Relaxed structures from a DFT study of Mn on Sc's site at the coherent twin boundary on (111) in Al3Sc (Pm-3m)

They can include metastable forms and reference structures, such as a clean host or a free molecule. Learned potentials proposed many of the starting structures, and made any amorphous part.

A guest at one site (Al126MnSc41, net moment 3.9 μB), relaxed in r2SCAN:
168
Lattice="8.6692 -5.0052 0 0 10.0104 0 0 0 32.9508" pbc="T T T"
Sc 5.782 -3.336 1.239
Al 1.447 -0.833 1.243
Al 4.338 -0.833 1.244
Al 7.225 -0.832 1.241
Al 0.003 1.668 1.243
Al 5.782 1.668 1.243
Al 1.449 4.172 1.244
Al 4.336 4.172 1.243
Al 7.229 4.173 1.241
Sc 0.003 6.674 1.239
Al 2.892 6.672 1.241
Sc 2.892 1.669 1.258
Al 4.339 -2.505 3.601
Al 7.223 -2.502 3.601
Sc 0.006 0.003 3.615
Al 2.892 0.003 3.619
Sc 5.779 0.003 3.615
Al 1.449 2.502 3.619
Al 4.335 2.502 3.619
Al 7.231 2.503 3.601
Al 0.001 5.009 3.601
Sc 2.892 5.002 3.615
Al 5.784 5.009 3.601
Al 1.446 7.506 3.601
Al 7.241 -4.16 5.961
Al 5.766 -1.66 5.961
Sc 8.642 -1.65 5.96
Al 7.213 0.846 5.961
Al 1.475 0.851 6.002
Al 4.31 0.851 6.002
Al 2.892 3.306 6.002
Sc 5.812 3.355 5.96
Al 1.446 5.823 5.961
Al 4.339 5.823 5.961
Al 0.019 8.35 5.961
Sc 2.892 8.309 5.96
Sc 5.782 -3.336 8.292
Al 1.424 -0.757 8.292
Al 4.361 -0.757 8.292
Al 7.119 -0.771 8.292
Al 0.057 1.611 8.292
Al 5.728 1.611 8.292
Mn 2.893 1.669 8.292
Al 1.525 4.154 8.292
Al 4.26 4.154 8.292
Al 7.335 4.234 8.292
Al 2.893 6.55 8.292
Sc 0.003 6.674 8.292
Al 7.241 -4.16 10.622
Al 5.766 -1.66 10.622
Sc 8.642 -1.65 10.624
Al 7.213 0.846 10.622
Al 1.475 0.851 10.581
Al 4.31 0.851 10.581
Al 2.892 3.306 10.581
Sc 5.812 3.355 10.624
Al 1.446 5.823 10.622
Al 4.339 5.823 10.622
Al 0.019 8.35 10.622
Sc 2.892 8.309 10.624
Al 4.339 -2.505 12.982
Al 7.223 -2.502 12.982
Sc 0.006 0.003 12.968
Al 2.892 0.003 12.964
Sc 5.779 0.003 12.968
Al 1.449 2.502 12.964
Al 4.335 2.502 12.964
Al 7.231 2.503 12.982
Al 0.001 5.009 12.982
Sc 2.892 5.002 12.968
Al 5.784 5.009 12.982
Al 1.446 7.506 12.982
Sc 5.782 -3.336 15.344
Al 1.447 -0.833 15.34
Al 4.338 -0.833 15.34
Al 7.225 -0.832 15.342
Al 0.003 1.668 15.34
Sc 2.892 1.669 15.325
Al 5.782 1.668 15.34
Al 1.449 4.172 15.34
Al 4.336 4.172 15.34
Al 7.229 4.173 15.342
Sc 0.003 6.674 15.344
Al 2.892 6.672 15.342
Al 7.229 -4.171 17.703
Sc 2.892 -1.668 17.702
Al 5.782 -1.666 17.703
Al 1.447 0.835 17.7
Al 4.338 0.835 17.7
Al 7.225 0.834 17.703
Sc 0.002 3.338 17.702
Al 2.892 3.338 17.7
Sc 5.783 3.338 17.702
Al 1.449 5.839 17.703
Al 4.336 5.839 17.703
Al 0.003 8.345 17.703
Al 4.335 -2.501 20.065
Al 7.229 -2.501 20.065
Sc 0.003 0.001 20.073
Al 2.892 -0.001 20.064
Sc 5.781 0.001 20.073
Al 1.446 2.504 20.064
Al 4.339 2.504 20.064
Al 7.225 2.504 20.065
Al 0.003 5.004 20.065
Sc 2.892 5.005 20.073
Al 5.782 5.004 20.065
Al 1.449 7.51 20.065
Sc 5.782 -3.336 22.436
Al 1.449 -0.834 22.42
Al 4.335 -0.834 22.42
Al 7.228 -0.834 22.42
Al 0.003 1.671 22.42
Sc 2.892 1.669 22.434
Al 5.782 1.671 22.42
Al 1.446 4.17 22.42
Al 4.339 4.17 22.42
Al 7.226 4.171 22.42
Sc 0.002 6.674 22.436
Al 2.892 6.676 22.42
Al 7.3 -4.212 24.767
Sc 2.892 -1.669 24.767
Al 5.781 -1.583 24.767
Al 1.376 0.794 24.767
Al 4.408 0.794 24.767
Al 7.154 0.793 24.767
Sc 0.001 3.338 24.767
Sc 5.783 3.338 24.767
Al 2.892 3.42 24.767
Al 1.52 5.797 24.767
Al 4.264 5.797 24.767
Al 0.003 8.427 24.767
Sc 5.782 -3.336 27.098
Al 1.449 -0.834 27.114
Al 4.335 -0.834 27.114
Al 7.228 -0.834 27.114
Al 0.003 1.671 27.114
Sc 2.892 1.669 27.1
Al 5.782 1.671 27.114
Al 1.446 4.17 27.114
Al 4.339 4.17 27.114
Al 7.226 4.171 27.114
Sc 0.002 6.674 27.098
Al 2.892 6.676 27.114
Al 4.335 -2.501 29.469
Al 7.229 -2.501 29.469
Sc 0.003 0.001 29.461
Al 2.892 -0.001 29.47
Sc 5.781 0.001 29.461
Al 1.446 2.504 29.47
Al 4.339 2.504 29.47
Al 7.225 2.504 29.469
Al 0.003 5.004 29.469
Sc 2.892 5.005 29.461
Al 5.782 5.004 29.469
Al 1.449 7.51 29.469
Al 7.229 -4.171 31.831
Sc 2.892 -1.668 31.832
Al 5.782 -1.666 31.831
Al 1.447 0.835 31.834
Al 4.338 0.835 31.834
Al 7.225 0.834 31.831
Sc 0.002 3.338 31.832
Al 2.892 3.338 31.834
Sc 5.783 3.338 31.832
Al 1.449 5.839 31.831
Al 4.336 5.839 31.831
Al 0.003 8.345 31.831

A guest at one site (Al126MnSc41, net moment 3.5 μB), relaxed in r2SCAN:
168
Lattice="8.6692 -5.0052 0 0 10.0104 0 0 0 32.9508" pbc="T T T"
Al 1.445 -0.834 1.237
Al 4.335 -0.835 1.237
Al 7.224 -0.835 1.237
Al 0 1.668 1.237
Sc 2.891 1.669 1.237
Al 5.779 1.668 1.246
Sc 8.668 1.669 1.237
Al 1.444 4.171 1.237
Al 4.335 4.17 1.246
Al 7.224 4.17 1.246
Al 2.889 6.673 1.237
Sc 5.779 6.672 1.237
Al 7.221 -2.515 3.604
Sc 0.02 0.011 3.595
Al 2.899 0.008 3.604
Sc 5.779 -0.024 3.595
Al 8.66 0.008 3.604
Al 1.457 2.506 3.604
Al 4.356 2.515 3.624
Al 7.203 2.515 3.624
Sc 2.869 5.017 3.595
Al 5.779 4.98 3.624
Al 1.433 7.511 3.604
Al 4.337 7.495 3.604
Al 5.779 -1.664 5.944
Al 1.441 0.832 5.944
Al 4.359 0.888 5.941
Al 7.199 0.888 5.941
Al 2.949 3.331 5.941
Mn 5.779 3.336 5.862
Al 8.61 3.331 5.941
Al 1.449 5.837 5.944
Al 4.369 5.79 5.941
Al 7.19 5.79 5.941
Sc 2.89 -1.669 5.969
Sc 0 3.336 5.969
Al 5.779 1.675 8.234
Al 4.34 4.167 8.234
Al 7.219 4.167 8.234
Al 8.641 -3.444 8.27
Sc 5.779 -3.293 8.295
Al 4.413 -0.757 8.27
Al 7.146 -0.757 8.27
Sc 2.851 1.646 8.295
Al 1.551 4.2 8.27
Al 2.917 6.567 8.27
Sc 0.038 6.651 8.295
Al 1.339 9.205 8.27
Sc 2.89 -1.669 10.587
Al 5.779 -1.654 10.632
Al 1.432 0.827 10.632
Al 4.33 0.84 10.629
Al 7.229 0.84 10.629
Sc 0 3.336 10.587
Al 2.893 3.329 10.629
Sc 5.779 3.336 10.624
Al 8.666 3.329 10.629
Al 1.457 5.832 10.632
Al 4.342 5.839 10.629
Al 7.216 5.839 10.629
Al 4.336 -2.502 12.976
Al 7.223 -2.502 12.976
Al 2.888 0 12.976
Sc 5.779 0.005 12.974
Al 1.445 2.501 12.976
Al 4.332 2.501 12.988
Al 7.227 2.501 12.988
Al 0.001 5.005 12.976
Sc 2.894 5.002 12.974
Al 5.779 5.008 12.988
Sc 8.664 5.002 12.974
Al 1.445 7.506 12.976
Sc 5.779 -3.336 15.347
Al 4.336 -0.833 15.34
Al 7.223 -0.833 15.34
Al -0.001 1.666 15.34
Sc 2.888 1.667 15.347
Al 5.779 1.668 15.343
Al 1.447 4.171 15.34
Al 4.334 4.171 15.343
Al 7.224 4.171 15.343
Sc 0.001 6.672 15.347
Al 2.89 6.671 15.34
Al 1.443 9.176 15.34
Al 7.225 -4.172 17.705
Sc 2.89 -1.669 17.699
Al 5.779 -1.668 17.705
Al 1.444 0.833 17.705
Al 4.335 0.834 17.705
Al 7.224 0.834 17.705
Sc 0 3.336 17.699
Al 2.89 3.337 17.705
Sc 5.779 3.336 17.703
Al 1.446 5.838 17.705
Al 4.334 5.838 17.705
Al 0 8.342 17.705
Al 4.333 -2.502 20.066
Al 7.226 -2.502 20.066
Sc 0 0 20.074
Al 2.889 -0.002 20.066
Sc 5.779 -0.001 20.074
Al 1.443 2.503 20.066
Al 4.336 2.503 20.067
Al 7.223 2.503 20.067
Al 0 5.003 20.066
Sc 2.889 5.005 20.074
Al 5.779 5.003 20.067
Al 1.446 7.508 20.066
Sc 5.779 -3.337 22.436
Al 1.446 -0.836 22.42
Al 4.333 -0.835 22.42
Al 7.226 -0.835 22.42
Al 0 1.67 22.42
Sc 2.889 1.668 22.436
Al 5.779 1.669 22.42
Al 1.443 4.169 22.42
Al 4.336 4.17 22.42
Al 7.223 4.17 22.42
Sc 0 6.673 22.436
Al 2.89 6.675 22.42
Al 7.297 -4.213 24.766
Sc 2.89 -1.669 24.766
Al 5.779 -1.585 24.766
Al 1.372 0.792 24.766
Al 4.407 0.792 24.766
Al 7.152 0.792 24.766
Sc 0 3.336 24.766
Sc 5.779 3.336 24.767
Al 2.89 3.42 24.766
Al 1.517 5.797 24.766
Al 4.262 5.797 24.766
Al 0 8.425 24.766
Sc 5.779 -3.337 27.095
Al 1.446 -0.835 27.112
Al 4.333 -0.835 27.112
Al 7.226 -0.835 27.112
Al 0 1.67 27.112
Sc 2.89 1.668 27.095
Al 5.779 1.671 27.112
Al 1.443 4.17 27.112
Al 4.337 4.169 27.112
Al 7.222 4.169 27.112
Sc 0 6.673 27.095
Al 2.89 6.675 27.112
Al 4.333 -2.502 29.465
Al 7.226 -2.502 29.465
Sc 0 0 29.456
Al 2.89 -0.002 29.465
Sc 5.779 0 29.456
Al 1.443 2.503 29.465
Al 4.335 2.503 29.467
Al 7.224 2.503 29.467
Al 0 5.003 29.465
Sc 2.89 5.005 29.456
Al 5.779 5.004 29.467
Al 1.446 7.508 29.465
Al 7.224 -4.172 31.826
Sc 2.89 -1.669 31.829
Al 5.779 -1.668 31.825
Al 1.444 0.833 31.825
Al 4.335 0.834 31.826
Al 7.224 0.834 31.826
Sc 0 3.336 31.829
Al 2.89 3.337 31.826
Sc 5.779 3.336 31.841
Al 1.446 5.838 31.825
Al 4.334 5.839 31.826
Al 0 8.342 31.826

A guest at one site (Al126MnSc41, net moment 3.7 μB), relaxed in r2SCAN:
168
Lattice="8.6692 -5.0052 0 0 10.0104 0 0 0 32.9508" pbc="T T T"
Sc 5.756 -3.316 1.232
Al 4.323 -0.822 1.249
Al 7.225 -0.84 1.249
Sc 2.913 1.689 1.232
Al 5.789 1.682 1.249
Al 1.443 4.165 1.249
Al 4.345 4.183 1.249
Sc -0.001 6.653 1.232
Al 2.879 6.687 1.249
Al 1.416 -0.811 1.29
Al 0 1.642 1.29
Al 7.253 4.194 1.29
Al 4.335 -2.496 3.595
Al 7.25 -2.541 3.596
Mn -0.001 0.007 3.616
Al 2.837 0.006 3.596
Sc 5.779 0.007 3.603
Al 1.418 2.465 3.596
Al 4.333 2.509 3.595
Al 7.249 2.555 3.596
Al -0.001 5.013 3.595
Sc 2.889 5.012 3.603
Al 5.831 5.012 3.596
Al 1.419 7.56 3.596
Al 7.249 -4.179 5.9
Al 5.79 -1.67 5.935
Al 1.42 0.827 5.9
Al 4.321 0.836 5.935
Al 7.226 0.854 5.935
Al 2.879 3.335 5.935
Al 4.347 5.841 5.935
Al 1.442 5.86 5.935
Al 0 8.377 5.9
Sc 2.911 -1.674 5.969
Sc 5.757 3.331 5.969
Sc 0 3.369 5.969
Sc 5.782 -3.332 8.28
Al 1.367 -0.783 8.276
Al 4.408 -0.785 8.286
Al 7.151 -0.785 8.286
Al 0 1.585 8.276
Al 5.779 1.59 8.286
Sc 2.887 1.674 8.28
Al 1.518 4.22 8.286
Al 4.261 4.22 8.286
Al 7.302 4.223 8.276
Al 2.89 6.595 8.286
Sc 0 6.683 8.28
Al 7.22 -4.162 10.63
Sc 2.888 -1.661 10.615
Al 5.78 -1.665 10.63
Al 1.449 0.843 10.63
Al 4.332 0.842 10.63
Al 7.227 0.842 10.63
Sc 0 3.341 10.615
Al 2.889 3.34 10.63
Sc 5.781 3.344 10.615
Al 1.442 5.848 10.63
Al 4.337 5.847 10.63
Al 0 8.343 10.63
Al 4.335 -2.497 12.986
Al 7.223 -2.497 12.985
Sc 0 0.006 12.978
Al 2.89 0.008 12.985
Sc 5.779 0.006 12.976
Al 1.447 2.508 12.985
Al 4.334 2.508 12.986
Al 7.226 2.508 12.985
Al 0 5.012 12.986
Sc 2.89 5.011 12.976
Al 5.779 5.013 12.985
Al 1.443 7.513 12.985
Sc 5.779 -3.331 15.35
Al 1.444 -0.828 15.347
Al 4.336 -0.828 15.347
Al 7.223 -0.827 15.347
Al 0 1.673 15.347
Sc 2.89 1.675 15.35
Al 5.779 1.673 15.347
Al 1.446 4.178 15.347
Al 4.333 4.178 15.347
Al 7.226 4.178 15.347
Sc 0 6.679 15.35
Al 2.89 6.678 15.347
Al 7.225 -4.166 17.71
Sc 2.89 -1.663 17.707
Al 5.78 -1.661 17.71
Al 1.444 0.839 17.71
Al 4.336 0.839 17.71
Al 7.223 0.839 17.71
Sc 0 3.343 17.707
Al 2.89 3.344 17.71
Sc 5.779 3.342 17.707
Al 1.446 5.845 17.71
Al 4.333 5.844 17.71
Al 0 8.349 17.71
Al 4.333 -2.496 20.072
Al 7.226 -2.496 20.072
Sc 0 0.006 20.081
Al 2.89 0.004 20.072
Sc 5.78 0.006 20.08
Al 1.443 2.509 20.072
Al 4.336 2.509 20.072
Al 7.223 2.509 20.072
Al 0 5.009 20.072
Sc 2.89 5.011 20.08
Al 5.78 5.009 20.072
Al 1.447 7.515 20.072
Sc 5.78 -3.331 22.442
Al 1.447 -0.83 22.426
Al 4.333 -0.83 22.426
Al 7.226 -0.829 22.426
Al 0 1.677 22.426
Sc 2.89 1.674 22.442
Al 5.779 1.676 22.426
Al 1.443 4.176 22.426
Al 4.336 4.176 22.426
Al 7.222 4.175 22.426
Sc 0 6.679 22.442
Al 2.89 6.681 22.426
Al 7.297 -4.207 24.774
Sc 2.889 -1.662 24.773
Al 5.779 -1.579 24.773
Al 1.372 0.798 24.774
Al 4.407 0.798 24.773
Al 7.152 0.798 24.773
Sc 0 3.342 24.773
Sc 5.78 3.343 24.773
Al 2.89 3.426 24.773
Al 1.517 5.803 24.773
Al 4.262 5.804 24.773
Al 0 8.432 24.774
Sc 5.779 -3.331 27.102
Al 1.446 -0.829 27.123
Al 4.333 -0.829 27.12
Al 7.226 -0.829 27.12
Al 0 1.676 27.123
Sc 2.89 1.675 27.102
Al 5.779 1.676 27.12
Al 1.443 4.176 27.12
Al 4.336 4.176 27.12
Al 7.223 4.176 27.123
Sc 0 6.679 27.102
Al 2.889 6.682 27.12
Al 4.332 -2.495 29.472
Al 7.225 -2.495 29.474
Sc 0 0.006 29.482
Al 2.89 0.005 29.474
Sc 5.779 0.006 29.465
Al 1.443 2.51 29.474
Al 4.336 2.51 29.472
Al 7.222 2.509 29.474
Al 0 5.009 29.472
Sc 2.889 5.012 29.465
Al 5.779 5.01 29.474
Al 1.446 7.515 29.474
Al 7.225 -4.165 31.847
Sc 2.886 -1.66 31.841
Al 5.778 -1.66 31.833
Al 1.443 0.84 31.847
Al 4.336 0.84 31.833
Al 7.222 0.839 31.833
Sc 0 3.339 31.841
Al 2.89 3.346 31.833
Sc 5.783 3.345 31.841
Al 1.446 5.844 31.833
Al 4.332 5.846 31.833
Al 0 8.35 31.847

A guest at one site (Al126MnSc41, net moment 3.6 μB), relaxed in r2SCAN:
168
Lattice="8.6692 -5.0052 0 0 10.0104 0 0 0 32.9508" pbc="T T T"
Sc 5.777 -3.332 1.227
Al 1.469 -0.782 1.231
Al 4.307 -0.782 1.231
Al 7.22 -0.828 1.231
Al 0.052 1.672 1.231
Mn 2.888 1.673 1.233
Al 5.724 1.672 1.231
Sc 8.667 1.673 1.227
Al 1.471 4.13 1.231
Al 4.305 4.13 1.231
Al 7.224 4.177 1.231
Al 2.888 6.676 1.231
Al 2.888 0.037 3.538
Al 1.471 2.491 3.538
Al 4.304 2.491 3.538
Al 4.334 -2.486 3.578
Al 7.232 -2.504 3.578
Sc 5.802 -0.01 3.6
Al 7.213 2.501 3.578
Al 0.009 5.005 3.578
Sc 2.888 5.039 3.6
Al 5.767 5.005 3.578
Sc 8.642 4.996 3.6
Al 1.442 7.524 3.578
Al 7.22 -4.165 5.936
Sc 2.888 -1.661 5.947
Al 5.778 -1.667 5.936
Al 1.445 0.84 5.92
Al 4.33 0.84 5.92
Al 7.225 0.84 5.936
Sc 0 3.34 5.947
Al 2.888 3.339 5.92
Sc 5.775 3.34 5.947
Al 8.667 3.339 5.936
Al 1.44 5.846 5.936
Al 4.335 5.846 5.936
Al 8.667 -3.415 8.279
Sc 5.778 -3.332 8.279
Al 1.371 -0.788 8.279
Al 4.404 -0.788 8.279
Al 7.151 -0.788 8.281
Al 5.777 1.59 8.279
Sc 2.888 1.673 8.263
Sc 8.667 1.673 8.279
Al 1.515 4.217 8.279
Al 4.261 4.217 8.279
Al 7.294 4.217 8.281
Al 2.888 6.596 8.281
Al 7.223 -4.165 10.624
Sc 2.888 -1.664 10.611
Al 5.777 -1.664 10.624
Sc 8.667 -1.663 10.611
Al 1.445 0.84 10.624
Al 4.331 0.84 10.624
Al 7.222 0.84 10.624
Al 2.888 3.34 10.624
Sc 5.778 3.342 10.611
Al 8.668 3.341 10.624
Al 1.442 5.844 10.624
Al 4.333 5.844 10.624
Sc 8.668 -5 12.972
Al 4.334 -2.498 12.98
Al 7.221 -2.499 12.98
Al 2.888 0.007 12.978
Sc 5.777 0.005 12.972
Al 8.667 0.006 12.98
Al 1.445 2.506 12.978
Al 4.331 2.506 12.978
Al 7.223 2.507 12.98
Sc 2.888 5.01 12.972
Al 5.777 5.011 12.98
Al 1.442 7.512 12.98
Sc 5.778 -3.332 15.345
Al 8.667 -3.333 15.342
Al 1.442 -0.829 15.342
Al 4.333 -0.829 15.342
Al 7.221 -0.829 15.342
Sc 2.888 1.673 15.344
Al 5.778 1.672 15.342
Sc 8.667 1.673 15.345
Al 1.444 4.176 15.342
Al 4.332 4.176 15.342
Al 7.224 4.176 15.342
Al 2.888 6.677 15.342
Al 7.224 -4.167 17.705
Sc 2.888 -1.664 17.702
Al 5.777 -1.662 17.705
Sc 8.667 -1.663 17.702
Al 1.442 0.838 17.705
Al 4.334 0.838 17.705
Al 7.221 0.838 17.705
Al 2.888 3.343 17.705
Sc 5.778 3.342 17.702
Al 8.667 3.343 17.705
Al 1.444 5.843 17.705
Al 4.331 5.843 17.705
Sc 8.667 -5 20.076
Al 4.331 -2.497 20.069
Al 7.224 -2.497 20.069
Al 2.888 0.002 20.067
Sc 5.777 0.005 20.076
Al 8.667 0.003 20.069
Al 1.441 2.508 20.067
Al 4.335 2.508 20.067
Al 7.221 2.508 20.069
Sc 2.888 5.01 20.076
Al 5.778 5.008 20.069
Al 1.445 7.513 20.069
Sc 5.777 -3.332 22.442
Al 8.668 -3.33 22.422
Al 1.445 -0.83 22.422
Al 4.331 -0.83 22.422
Al 7.223 -0.83 22.421
Sc 2.888 1.673 22.435
Al 5.777 1.675 22.422
Sc 8.667 1.673 22.442
Al 1.441 4.174 22.422
Al 4.334 4.174 22.422
Al 7.221 4.175 22.421
Al 2.888 6.68 22.421
Al 7.298 -4.208 24.77
Sc 2.888 -1.666 24.767
Sc 8.666 -1.663 24.767
Al 5.776 -1.578 24.77
Al 1.376 0.8 24.772
Al 4.4 0.8 24.772
Al 7.147 0.797 24.77
Sc 5.779 3.342 24.767
Al 2.888 3.419 24.772
Al 1.517 5.799 24.77
Al 4.259 5.799 24.77
Al 0 8.433 24.77
Sc 5.777 -3.332 27.098
Al 8.668 -3.33 27.117
Al 1.445 -0.83 27.116
Al 4.33 -0.83 27.117
Al 7.223 -0.83 27.114
Sc 2.888 1.673 27.124
Al 5.776 1.675 27.117
Sc 8.667 1.673 27.098
Al 1.442 4.174 27.117
Al 4.334 4.174 27.117
Al 7.221 4.175 27.114
Al 2.888 6.679 27.114
Al 4.332 -2.498 29.467
Al 7.223 -2.497 29.467
Sc 0.001 0.006 29.466
Al 2.888 0.004 29.485
Sc 5.775 0.006 29.466
Al 8.667 0.004 29.467
Al 1.442 2.507 29.485
Al 4.333 2.507 29.485
Al 7.222 2.508 29.467
Sc 2.888 5.006 29.466
Al 5.778 5.009 29.467
Al 1.444 7.513 29.467
Al 7.236 -4.162 31.835
Al 5.767 -1.654 31.835
Sc 8.642 -1.649 31.823
Al 7.209 0.843 31.835
Sc 5.802 3.356 31.823
Al 1.446 5.83 31.835
Al 4.33 5.83 31.835
Sc 2.888 8.318 31.823
Al 0.009 8.356 31.835
Al 1.47 0.855 31.876
Al 4.305 0.855 31.876
Al 2.888 3.31 31.876
